Relaxed structures from a DFT study of Hg on C's site in C (Fd-3m)

They can include metastable forms and reference structures, such as a clean host or a free molecule. Learned potentials proposed many of the starting structures, and made any amorphous part.

A periodic cell (C255Hg, net moment 2 μB), relaxed in HSE06:
256
Lattice="-7.0907 7.0907 7.0907 7.0907 -7.0907 7.0907 7.0907 7.0907 -7.0907" pbc="T T T"
C 7.067 5.343 -5.322
C 5.317 5.314 -3.55
C 5.317 8.863 -3.549
C 2.66 2.659 -2.659
C 4.431 4.42 -2.67
C 7.98 4.428 -2.662
C 6.209 6.199 -2.67
C 4.433 7.975 -2.667
C 9.749 2.652 -2.642
C 3.544 1.774 -1.773
C 10.635 1.769 -1.759
C 1.777 3.545 -1.769
C 5.317 3.54 -1.777
C 8.864 3.543 -1.767
C 3.547 5.297 -1.793
C 7.094 5.313 -1.777
C 5.326 7.082 -1.792
C 3.545 8.867 -1.785
C 7.067 1.768 -1.747
C 2.658 0.891 -0.888
C 6.19 0.887 -0.872
C 9.745 0.88 -0.875
C 0.896 2.659 -0.874
C 4.43 2.657 -0.886
C 7.973 2.655 -0.88
C 2.661 4.427 -0.888
C 6.209 4.421 -0.892
C 0.89 6.208 -0.882
C 4.436 6.163 -0.927
C 2.659 7.984 -0.903
C 1.725 8.899 -0.061
C 3.543 0.006 -0.002
C 7.085 0.001 0.008
C 10.634 -0.003 0.007
C 1.777 1.774 0.005
C 5.311 1.772 0.007
C 8.862 1.771 0.005
C 0.002 3.544 0.006
C 3.545 3.542 0
C 7.093 3.54 0.001
C 1.773 5.313 0.002
C 5.326 5.298 -0.008
C 3.562 7.044 -0.046
C 0 7.093 0.003
C 2.467 10.001 0.636
C 4.649 7.767 0.676
C 2.655 -0.875 0.881
C 6.205 -0.879 0.889
C 9.749 -0.888 0.891
C 13.281 -0.873 0.888
C 0.885 0.889 0.887
C 4.428 0.889 0.889
C 7.976 0.887 0.89
C 11.518 0.888 0.89
C -0.888 2.658 0.889
C 2.66 2.657 0.889
C 6.203 2.657 0.888
C 9.75 2.657 0.889
C 0.883 4.425 0.891
C 4.433 4.423 0.885
C 7.987 4.42 0.886
C -0.89 6.203 0.891
C 2.659 6.188 0.894
C 6.244 6.161 0.883
C 0.881 7.982 0.892
C 0.841 11.572 0.879
C 1.725 10.698 1.737
C 3.545 -1.76 1.769
C 7.11 -1.751 1.776
C 10.635 -1.774 1.775
C 1.771 0.005 1.771
C 5.317 0.004 1.774
C 8.867 0.005 1.775
C 12.401 0.006 1.772
C -0.001 1.773 1.773
C 3.543 1.773 1.773
C 7.089 1.773 1.773
C 10.634 1.773 1.773
C 1.771 3.541 1.775
C 5.317 3.541 1.772
C 8.867 3.541 1.771
C -0.024 5.293 1.778
C 3.545 5.305 1.777
C 7.11 5.297 1.77
C 1.724 7.028 1.809
C 5.361 7.042 1.759
C -1.775 7.091 1.774
C -0.005 8.863 1.773
Hg 3.477 8.862 1.774
C 9.751 -2.66 2.66
C 2.659 -2.642 2.652
C 6.244 -2.616 2.663
C 0.883 -0.88 2.655
C 4.433 -0.878 2.661
C 7.987 -0.875 2.66
C 11.521 -0.887 2.658
C -0.888 0.887 2.657
C 2.66 0.888 2.658
C 6.203 0.889 2.659
C 9.75 0.888 2.658
C 0.885 2.656 2.659
C 4.428 2.656 2.658
C 7.976 2.659 2.656
C 11.518 2.657 2.657
C -0.901 4.418 2.659
C 2.654 4.42 2.665
C 6.205 4.425 2.657
C 0.841 6.154 2.667
C 4.426 6.183 2.668
C -0.892 7.974 2.663
C 0.881 9.744 2.654
C -0.89 11.524 2.656
C 2.466 7.726 2.91
C 1.773 -1.768 3.544
C 8.867 -1.769 3.545
C 0.002 0.001 3.54
C 3.545 0.004 3.546
C 7.093 0.006 3.545
C 10.636 0 3.542
C 1.777 1.771 3.541
C 5.311 1.773 3.54
C 8.862 1.774 3.541
C -0.005 3.538 3.545
C 3.543 3.539 3.548
C 7.086 3.545 3.539
C -1.779 5.315 3.543
C 5.317 5.309 3.548
C -1.775 8.863 3.545
C 0 10.633 3.543
C 3.562 -3.499 3.592
C 7.107 -3.536 3.555
C 5.326 -1.753 3.555
C 1.762 5.291 3.563
C 3.518 7.008 3.628
C -0.02 7.079 3.557
C 1.725 8.827 3.608
C 7.986 -2.653 4.438
C 2.661 -0.881 4.434
C 6.209 -0.875 4.438
C 9.752 -0.888 4.427
C 0.896 0.886 4.421
C 4.43 0.888 4.433
C 7.974 0.89 4.426
C -0.886 2.656 4.425
C 2.658 2.655 4.434
C 6.19 2.658 4.419
C 9.745 2.665 4.421
C -2.664 4.439 4.422
C 0.879 4.417 4.44
C 4.427 4.421 4.439
C 7.97 4.44 4.417
C -0.898 6.199 4.438
C 6.2 6.206 4.431
C -2.661 7.98 4.43
C -0.89 9.746 4.434
C 6.244 -4.428 4.475
C 4.436 -2.618 4.474
C 2.658 6.139 4.497
C 0.841 7.969 4.482
C 4.426 7.968 4.453
C 7.109 -5.315 5.34
C 5.326 -3.537 5.338
C 3.547 -1.752 5.339
C 7.094 -1.768 5.323
C 1.777 0 5.315
C 5.317 0.005 5.323
C 8.864 0.002 5.314
C 0.019 1.77 5.297
C 3.545 1.771 5.32
C 7.067 1.777 5.294
C -1.774 3.548 5.31
C 1.771 3.536 5.326
C 5.312 3.542 5.316
C 8.853 3.562 5.292
C -0.005 5.313 5.324
C 7.085 5.323 5.313
C -3.55 5.354 5.282
C -1.779 7.094 5.321
C 1.762 7.074 5.346
C 5.317 7.088 5.327
C 3.54 5.282 5.355
C -4.433 4.496 6.14
C 6.205 -6.202 6.212
C 4.433 -4.43 6.214
C 2.661 -2.657 6.21
C 6.209 -2.653 6.216
C 0.895 -0.892 6.199
C 4.431 -0.875 6.216
C -0.847 0.882 6.161
C 2.66 0.886 6.206
C 6.201 0.89 6.203
C -2.665 2.668 6.184
C 0.889 2.654 6.204
C 4.429 2.656 6.207
C 7.932 2.667 6.155
C -0.891 4.431 6.206
C 2.658 4.411 6.226
C 6.193 4.437 6.199
C -2.664 6.215 6.198
C 0.879 6.196 6.22
C 4.427 6.197 6.215
C -1.729 1.758 7.042
C -3.572 3.628 7.009
C 7.086 -7.084 7.092
C 5.317 -5.317 7.095
C 3.545 -3.545 7.095
C 1.777 -1.776 7.092
C 5.317 -1.768 7.097
C 0.016 -0.009 7.082
C 3.546 0.005 7.096
C 1.774 1.77 7.092
C 5.316 1.773 7.092
C 0.001 3.545 7.092
C 3.543 3.535 7.102
C 7.071 3.557 7.08
C -5.328 5.345 7.075
C -1.774 5.327 7.089
C 1.771 5.311 7.101
C 5.312 5.321 7.094
C 4.43 -2.659 7.979
C 2.66 -0.886 7.977
C 0.891 0.884 7.975
C 4.431 0.888 7.98
C -0.877 2.658 7.979
C 2.66 2.654 7.982
C 6.199 2.662 7.975
C 0.889 4.432 7.982
C 4.429 4.429 7.981
C -2.665 4.453 7.969
C 5.311 -3.552 8.865
C 3.544 -1.771 8.863
C 1.774 0.001 8.862
C 0.006 1.773 8.864
C 3.545 1.773 8.864
C 1.774 3.545 8.866
C 5.316 3.545 8.863
C -1.729 3.595 8.878
C 2.658 -2.657 9.746
C 0.889 -0.887 9.745
C 4.429 -0.884 9.747
C -0.877 0.888 9.749
C 2.66 0.891 9.746
C 4.431 2.657 9.748
C 0.891 2.662 9.753
C -2.442 2.87 9.96
C 3.543 -3.543 10.63
C 1.771 -1.766 10.627
C 0.001 0.001 10.636
C 3.543 0.01 10.626
C 1.774 1.775 10.636
C 3.546 3.54 10.631
C -1.73 1.787 10.685
C 2.658 -0.866 11.502
C 0.889 0.891 11.524
C 1.771 0.009 12.402
C 0.879 -0.871 13.288

A periodic cell (C255Hg, charge -1, net moment 1 μB), relaxed in HSE06:
256
Lattice="-7.0907 7.0907 7.0907 7.0907 -7.0907 7.0907 7.0907 7.0907 -7.0907" pbc="T T T"
C 6.201 6.204 -6.2
C 7.082 5.324 -5.318
C 5.316 7.091 -5.315
C 6.201 4.432 -4.432
C 9.693 4.486 -4.432
C 4.432 6.205 -4.43
C 10.568 3.608 -3.578
C 3.547 3.545 -3.544
C 7.086 3.546 -3.547
C 5.317 5.318 -3.546
C 3.551 7.097 -3.544
C 2.665 2.661 -2.655
C 9.735 2.665 -2.666
C 4.433 4.43 -2.661
C 7.969 4.436 -2.663
C 2.672 6.217 -2.66
C 6.202 6.205 -2.661
C 4.434 7.979 -2.661
C 3.548 1.773 -1.772
C 5.319 3.537 -1.781
C 8.858 3.545 -1.775
C 1.794 3.554 -1.759
C 3.551 5.322 -1.774
C 7.089 5.313 -1.78
C 1.776 7.096 -1.774
C 5.318 7.09 -1.776
C 3.544 8.864 -1.776
C 10.594 1.759 -1.731
C 2.666 0.889 -0.882
C 6.202 0.887 -0.887
C 4.434 2.657 -0.887
C 7.972 2.656 -0.885
C 2.67 4.437 -0.88
C 6.203 4.414 -0.904
C 0.891 6.216 -0.88
C 4.434 6.2 -0.893
C 2.654 7.98 -0.893
C 6.206 7.973 -0.893
C 4.428 9.752 -0.893
C 9.711 0.885 -0.848
C 0.94 2.659 -0.83
C 0 0.002 0.005
C 3.546 0.006 -0.003
C 7.085 0 0.004
C 10.628 -0.008 0.017
C 1.803 1.777 0.031
C 5.318 1.772 0
C 8.844 1.77 0.02
C 3.552 3.544 0.005
C 7.09 3.537 -0.006
C 0.012 3.558 0.025
C 1.777 5.323 0.005
C 5.323 5.287 -0.031
C -0.002 7.098 0.005
C 3.546 7.092 -0.005
C 7.099 7.077 -0.021
C 1.741 8.868 -0.031
C 5.315 8.861 -0.007
C 3.532 10.645 -0.021
C 6.204 6.148 0.832
C 2.603 9.75 0.832
C 2.653 -0.875 0.881
C 6.2 -0.883 0.885
C 9.744 -0.892 0.896
C 0.89 0.891 0.894
C 4.433 0.888 0.888
C 7.966 0.886 0.897
C 11.521 0.885 0.893
C -0.882 2.663 0.896
C 2.676 2.658 0.904
C 6.204 2.655 0.886
C 9.749 2.656 0.891
C 0.893 4.438 0.9
C 4.436 4.424 0.882
C 7.983 4.418 0.88
C -0.888 6.222 0.904
C 2.662 6.207 0.888
C 0.879 7.982 0.882
C 4.431 7.976 0.874
C 0.872 11.529 0.88
C 5.351 7.023 1.71
C 3.477 8.897 1.71
C 3.532 -1.751 1.764
C 7.086 -1.773 1.777
C 10.636 -1.777 1.778
C 1.767 0.007 1.775
C 5.317 0.002 1.773
C 8.859 0 1.778
C 0 1.775 1.777
C 3.554 1.774 1.782
C 7.086 1.77 1.777
C 10.636 1.771 1.776
C -1.771 3.546 1.777
C 1.778 3.545 1.781
C 5.32 3.541 1.772
C 8.869 3.537 1.773
C 0 5.324 1.781
C 3.547 5.313 1.773
C 7.103 5.293 1.76
C -1.772 7.099 1.782
C 1.768 7.093 1.773
C -0.005 8.866 1.772
C -1.775 10.631 1.777
C 1.747 10.648 1.76
C 6.419 7.724 2.445
C 4.179 9.964 2.445
C 6.198 -2.652 2.666
C 9.753 -2.657 2.663
C 0.868 -0.869 2.66
C 4.428 -0.88 2.657
C 7.978 -0.883 2.663
C -0.89 0.89 2.661
C 2.659 0.889 2.661
C 6.202 0.887 2.661
C 9.75 0.887 2.661
C -2.655 2.656 2.661
C 0.887 2.659 2.663
C 4.435 2.657 2.662
C 7.977 2.655 2.659
C -0.887 4.432 2.663
C 2.658 4.427 2.662
C 6.209 4.422 2.655
C 8.031 6.148 2.659
C -2.657 6.205 2.661
C 0.881 6.204 2.662
C 4.438 6.19 2.654
C -0.889 7.981 2.662
C 2.644 7.984 2.654
C -2.659 9.748 2.661
C 0.877 9.754 2.655
C 5.315 -1.766 3.548
C 1.741 -1.742 3.541
C -0.009 0.009 3.544
C 3.544 0.003 3.545
C 7.09 0.002 3.547
C -1.773 1.773 3.546
C 1.772 1.773 3.546
C 5.318 1.772 3.545
C 8.863 1.772 3.545
C -3.537 3.537 3.544
C -0.005 3.541 3.548
C 3.546 3.543 3.547
C 7.091 3.541 3.543
C -1.772 5.318 3.546
C 1.753 5.299 3.548
C 5.32 5.309 3.543
C 7.153 7.023 3.512
C -3.542 7.09 3.545
C -0.003 7.091 3.547
C -1.773 8.864 3.545
C 1.763 8.865 3.543
C 7.139 -3.497 3.585
C 8.886 -1.749 3.551
C 3.504 7.049 3.559
C 4.431 -2.647 4.432
C 8.021 -2.615 4.437
C 2.654 -0.879 4.429
C 6.206 -0.88 4.436
C 0.885 0.888 4.43
C 4.434 0.888 4.429
C 7.976 0.888 4.43
C -0.888 2.657 4.431
C 2.659 2.657 4.432
C 6.201 2.657 4.428
C 9.75 2.657 4.429
C -2.658 4.43 4.43
C 0.875 4.421 4.432
C 4.43 4.425 4.433
C 7.981 4.424 4.427
C -4.425 6.2 4.429
C -0.888 6.205 4.432
C 2.62 6.166 4.433
C 6.21 6.19 4.425
C -2.658 7.979 4.429
C 0.88 7.976 4.433
C -0.889 9.747 4.428
C 4.226 7.772 4.637
C 6.418 -4.217 4.685
C 3.546 -1.768 5.317
C 7.099 -1.751 5.332
C 1.776 0.001 5.312
C 5.318 0.003 5.319
C -0.001 1.772 5.316
C 3.551 1.771 5.312
C 7.082 1.774 5.31
C -1.774 3.545 5.316
C 1.769 3.54 5.318
C 5.316 3.543 5.318
C 8.858 3.544 5.311
C -3.544 5.322 5.312
C -0.005 5.314 5.318
C 3.537 5.301 5.326
C 7.09 5.313 5.316
C -5.313 7.092 5.317
C -1.774 7.097 5.312
C 1.756 7.083 5.326
C -0.003 8.862 5.318
C 7.153 -5.285 5.386
C 5.351 -3.483 5.386
C 5.304 7.049 5.36
C 6.21 -6.198 6.219
C 4.438 -4.426 6.219
C 2.662 -2.661 6.202
C 0.891 -0.893 6.193
C 4.434 -0.879 6.209
C 2.672 0.887 6.192
C 6.202 0.889 6.204
C 0.888 2.655 6.201
C 4.432 2.657 6.204
C 7.959 2.658 6.187
C -4.438 4.437 6.193
C -0.89 4.433 6.201
C 2.654 4.422 6.21
C 6.201 4.427 6.205
C -2.658 6.217 6.192
C 0.877 6.199 6.21
C 4.43 6.166 6.243
C 6.204 -2.605 6.261
C 5.32 -5.316 7.1
C 3.547 -3.545 7.096
C 1.777 -1.778 7.086
C 5.323 -1.742 7.122
C 3.551 0.001 7.087
C 1.796 1.767 7.067
C 5.317 1.773 7.091
C -0.004 3.541 7.091
C 3.545 3.54 7.095
C 7.082 3.545 7.085
C -5.324 5.323 7.086
C -1.778 5.341 7.068
C 1.767 5.313 7.096
C 5.315 5.299 7.11
C 0.93 0.881 7.933
C -2.665 4.476 7.933
C 4.436 -2.655 7.985
C 2.67 -0.893 7.972
C 4.433 0.888 7.978
C -0.893 2.653 7.97
C 2.662 2.655 7.975
C 6.201 2.659 7.977
C 0.881 4.427 7.982
C 4.431 4.421 7.988
C 0.048 1.734 8.815
C -1.812 3.594 8.815
C 3.552 -1.778 8.865
C 1.794 -0.013 8.855
C 3.547 1.772 8.864
C 1.772 3.541 8.867
C 2.665 0.882 9.748
C 2.676 -2.677 9.751
C 0.893 2.653 9.756
C 1.803 -1.804 10.631
Hg -1.741 1.804 10.604
C 1.779 1.77 10.639
C 0.898 0.886 11.523
C 0.884 -0.884 13.292

A periodic cell (C255Hg, net moment 2 μB), relaxed in DD-r2SCAN (17.3% exact exchange):
256
Lattice="-7.0916 7.0916 7.0916 7.0916 -7.0916 7.0916 7.0916 7.0916 -7.0916" pbc="T T T"
C 7.069 5.343 -5.324
C 5.319 5.314 -3.551
C 2.661 2.659 -2.66
C 4.432 4.421 -2.67
C 7.982 4.428 -2.663
C 6.21 6.199 -2.67
C 4.434 7.976 -2.668
C 9.751 2.652 -2.642
C 3.546 1.774 -1.774
C 10.637 1.769 -1.759
C 1.778 3.545 -1.769
C 5.319 3.54 -1.777
C 8.865 3.544 -1.768
C 3.548 5.298 -1.793
C 7.096 5.314 -1.778
C 5.327 7.083 -1.793
C 3.546 8.868 -1.786
C 7.068 1.768 -1.748
C 2.659 0.891 -0.888
C 6.192 0.887 -0.873
C 9.747 0.88 -0.874
C 0.897 2.66 -0.875
C 4.431 2.657 -0.886
C 7.975 2.655 -0.88
C 2.662 4.427 -0.888
C 6.21 4.421 -0.892
C 0.89 6.209 -0.882
C 4.436 6.164 -0.928
C 2.66 7.986 -0.903
C 1.727 8.902 -0.061
C 3.544 0.006 -0.002
C 7.087 0.001 0.008
C 10.636 -0.003 0.007
C 1.777 1.775 0.005
C 5.312 1.772 0.006
C 8.863 1.771 0.005
C 0.003 3.545 0.006
C 3.546 3.542 0
C 7.095 3.54 0.001
C 1.774 5.314 0.002
C 5.327 5.298 -0.009
C 3.564 7.045 -0.046
C 0.001 7.094 0.003
C 2.47 10.001 0.637
C 4.65 7.768 0.676
C 2.655 -0.875 0.881
C 6.206 -0.879 0.889
C 9.751 -0.888 0.891
C 13.283 -0.873 0.888
C 0.886 0.89 0.887
C 4.429 0.889 0.889
C 7.977 0.887 0.89
C 11.52 0.888 0.89
C -0.888 2.658 0.889
C 2.66 2.657 0.889
C 6.204 2.657 0.888
C 9.752 2.657 0.889
C 0.883 4.426 0.891
C 4.434 4.423 0.885
C 7.989 4.421 0.886
C -0.89 6.203 0.891
C 2.66 6.188 0.894
C 6.245 6.162 0.883
C 0.881 7.984 0.893
C 0.842 11.573 0.879
C 1.727 10.699 1.736
C 3.546 -1.76 1.769
C 7.111 -1.752 1.776
C 10.637 -1.774 1.775
C 1.772 0.005 1.771
C 5.318 0.004 1.774
C 8.869 0.005 1.775
C 12.404 0.006 1.772
C -0.001 1.773 1.773
C 3.545 1.773 1.773
C 7.091 1.773 1.773
C 10.636 1.773 1.773
C 1.772 3.541 1.775
C 5.318 3.541 1.772
C 8.869 3.541 1.771
C -0.023 5.294 1.779
C 3.546 5.305 1.777
C 7.111 5.298 1.77
C 1.726 7.029 1.811
C 5.362 7.043 1.758
C -1.775 7.092 1.774
C -0.004 8.864 1.773
Hg 3.477 8.864 1.774
C 9.753 -2.66 2.66
C 2.66 -2.642 2.652
C 6.245 -2.616 2.663
C 0.883 -0.88 2.655
C 4.434 -0.877 2.661
C 7.989 -0.875 2.66
C 11.523 -0.887 2.658
C -0.887 0.887 2.657
C 2.661 0.888 2.658
C 6.204 0.889 2.659
C 9.752 0.888 2.658
C 0.886 2.656 2.659
C 4.429 2.656 2.658
C 7.977 2.659 2.656
C 11.52 2.657 2.657
C -0.9 4.419 2.659
C 2.655 4.421 2.666
C 6.206 4.425 2.657
C 0.842 6.155 2.667
C 4.427 6.183 2.669
C -0.892 7.975 2.663
C 0.881 9.745 2.654
C -0.89 11.525 2.656
C 2.469 7.728 2.91
C 1.774 -1.768 3.544
C 8.869 -1.769 3.546
C 0.003 0.001 3.54
C 3.546 0.004 3.547
C 7.095 0.006 3.545
C 10.638 0 3.542
C -1.773 1.772 3.542
C 1.777 1.771 3.541
C 5.312 1.774 3.54
C 8.864 1.775 3.541
C -0.005 3.538 3.546
C 3.544 3.539 3.549
C 7.087 3.545 3.539
C -1.779 5.316 3.543
C 5.318 5.31 3.548
C -1.775 8.864 3.546
C 0.001 10.634 3.543
C 3.564 -3.499 3.592
C 7.109 -3.536 3.555
C 5.327 -1.753 3.555
C 1.763 5.291 3.563
C 3.517 7.009 3.628
C -0.02 7.08 3.558
C 1.726 8.826 3.608
C 7.988 -2.654 4.438
C 2.662 -0.881 4.434
C 6.21 -0.875 4.438
C 9.753 -0.888 4.427
C 0.897 0.886 4.421
C 4.431 0.888 4.433
C 7.975 0.891 4.426
C -0.885 2.657 4.425
C 2.659 2.655 4.434
C 6.192 2.658 4.419
C 9.747 2.665 4.421
C -2.663 4.439 4.422
C 0.879 4.417 4.441
C 4.428 4.422 4.44
C 7.971 4.44 4.417
C -0.898 6.2 4.438
C 6.201 6.206 4.431
C -2.661 7.981 4.43
C -0.89 9.747 4.434
C 6.245 -4.429 4.476
C 4.436 -2.618 4.474
C 2.659 6.14 4.498
C 0.842 7.97 4.483
C 4.427 7.969 4.454
C 7.111 -5.316 5.34
C 5.327 -3.537 5.339
C 3.548 -1.753 5.339
C 7.096 -1.768 5.324
C 1.778 0 5.315
C 5.319 0.006 5.323
C 8.865 0.002 5.314
C 0.019 1.77 5.298
C 3.546 1.771 5.32
C 7.069 1.778 5.294
C -1.774 3.548 5.31
C 1.772 3.536 5.326
C 5.313 3.543 5.316
C 8.854 3.563 5.291
C -0.005 5.313 5.324
C 7.087 5.324 5.314
C -3.551 5.355 5.283
C -1.779 7.095 5.322
C 1.763 7.075 5.347
C 5.318 7.089 5.328
C 3.541 5.282 5.355
C -4.433 4.497 6.141
C 6.206 -6.203 6.212
C 4.434 -4.431 6.215
C 2.662 -2.658 6.211
C 6.21 -2.654 6.217
C 0.896 -0.892 6.2
C 4.432 -0.875 6.217
C -0.846 0.883 6.162
C 2.661 0.886 6.206
C 6.202 0.89 6.204
C -2.665 2.668 6.184
C 0.89 2.654 6.205
C 4.43 2.656 6.208
C 7.934 2.667 6.156
C -0.89 4.431 6.207
C 2.659 4.411 6.226
C 6.194 4.438 6.2
C -2.663 6.216 6.198
C 0.879 6.197 6.221
C 4.428 6.198 6.216
C -1.729 1.758 7.043
C -3.574 3.628 7.01
C 7.087 -7.084 7.092
C 5.318 -5.318 7.096
C 3.546 -3.545 7.096
C 1.778 -1.777 7.092
C 5.319 -1.769 7.098
C 0.017 -0.009 7.082
C 3.547 0.005 7.097
C 1.775 1.771 7.093
C 5.317 1.773 7.092
C 0.002 3.545 7.093
C 3.544 3.535 7.102
C 7.072 3.558 7.08
C -5.329 5.346 7.075
C -1.774 5.328 7.09
C 1.772 5.311 7.101
C 5.313 5.321 7.095
C 4.431 -2.659 7.98
C 2.661 -0.886 7.978
C 0.892 0.884 7.975
C 4.432 0.888 7.98
C -0.876 2.658 7.98
C 2.661 2.655 7.983
C 6.2 2.662 7.975
C 0.89 4.433 7.983
C 4.43 4.43 7.981
C -2.665 4.454 7.969
C 5.312 -3.552 8.866
C 3.546 -1.772 8.863
C 1.775 0.001 8.863
C 0.007 1.773 8.865
C 3.546 1.773 8.865
C 1.775 3.545 8.867
C 5.317 3.545 8.864
C -1.729 3.595 8.88
C 2.659 -2.658 9.747
C 0.89 -0.887 9.746
C 4.43 -0.884 9.748
C -0.876 0.888 9.75
C 2.661 0.891 9.747
C 4.432 2.657 9.749
C 0.892 2.662 9.754
C -2.442 2.87 9.961
C 3.544 -3.543 10.631
C 1.772 -1.766 10.628
C 0.001 0.001 10.637
C 3.544 0.01 10.627
C 1.775 1.775 10.637
C 3.547 3.541 10.633
C -1.729 1.788 10.686
C 2.659 -0.866 11.503
C 0.89 0.891 11.525
C 1.772 0.009 12.403
C 0.88 -0.871 13.289
